Relaxed crystal structures

LiNb36B24 (P4/m), no spin, relaxed in r2SCAN:
{"group": "P4/m", "cell": {"a": 8.791, "c": 9.979}, "sites": [["Li", "1b", 0, 0, 0.5], ["Nb", "1a", 0, 0, 0], ["Nb", "2g", 0, 0, 0.3039], ["Nb", "1c", 0.5, 0.5, 0], ["Nb", "2h", 0.5, 0.5, 0.3333], ["Nb", "2e", 0, 0.5, 0], ["Nb", "4i", 0, 0.5, 0.3317], ["Nb", "4k", 0.2571, 0.9262, 0.5], ["Nb", "4k", 0.7502, 0.4275, 0.5], ["Nb", "8l", 0.253, 0.928, 0.1642], ["Nb", "8l", 0.7489, 0.4279, 0.1666], ["B", "4j", 0.2508, 0.146, 0], ["B", "4j", 0.7487, 0.6432, 0], ["B", "8l", 0.2497, 0.1449, 0.3326], ["B", "8l", 0.7495, 0.6439, 0.3325]]}

Nb36B23S (Pmm2), no spin, relaxed in r2SCAN:
{"group": "Pmm2", "cell": {"a": 8.783, "b": 9.919, "c": 8.809}, "sites": [["S", "1a", 0, 0, 0.1353], ["B", "1a", 0, 0, 0.378], ["B", "1c", 0.5, 0, 0.6444], ["B", "1c", 0.5, 0, 0.8553], ["B", "2e", 0.3953, 0, 0.2503], ["B", "2e", 0.1064, 0, 0.7488], ["B", "2g", 0, 0.3351, 0.1443], ["B", "2g", 0, 0.3346, 0.3563], ["B", "2h", 0.5, 0.3336, 0.6446], ["B", "2h", 0.5, 0.3335, 0.8557], ["B", "4i", 0.3943, 0.3336, 0.2504], ["B", "4i", 0.1065, 0.3347, 0.7495], ["Nb", "2e", 0.2541, 0, -0.0024], ["Nb", "2e", 0.2509, 0, 0.5003], ["Nb", "4i", 0.2505, 0.3339, -0.0002], ["Nb", "4i", 0.2504, 0.3338, 0.5006], ["Nb", "1b", 0, 0.5, 0.9282], ["Nb", "1b", 0, 0.5, 0.5714], ["Nb", "1d", 0.5, 0.5, 0.0718], ["Nb", "1d", 0.5, 0.5, 0.4282], ["Nb", "2f", 0.1785, 0.5, 0.2502], ["Nb", "2f", 0.3223, 0.5, 0.7502], ["Nb", "2g", 0, 0.1707, 0.9211], ["Nb", "2g", 0, 0.168, 0.5736], ["Nb", "2h", 0.5, 0.1672, 0.072], ["Nb", "2h", 0.5, 0.1671, 0.4279], ["Nb", "4i", 0.1808, 0.1698, 0.2522], ["Nb", "4i", 0.3223, 0.1673, 0.7499]]}
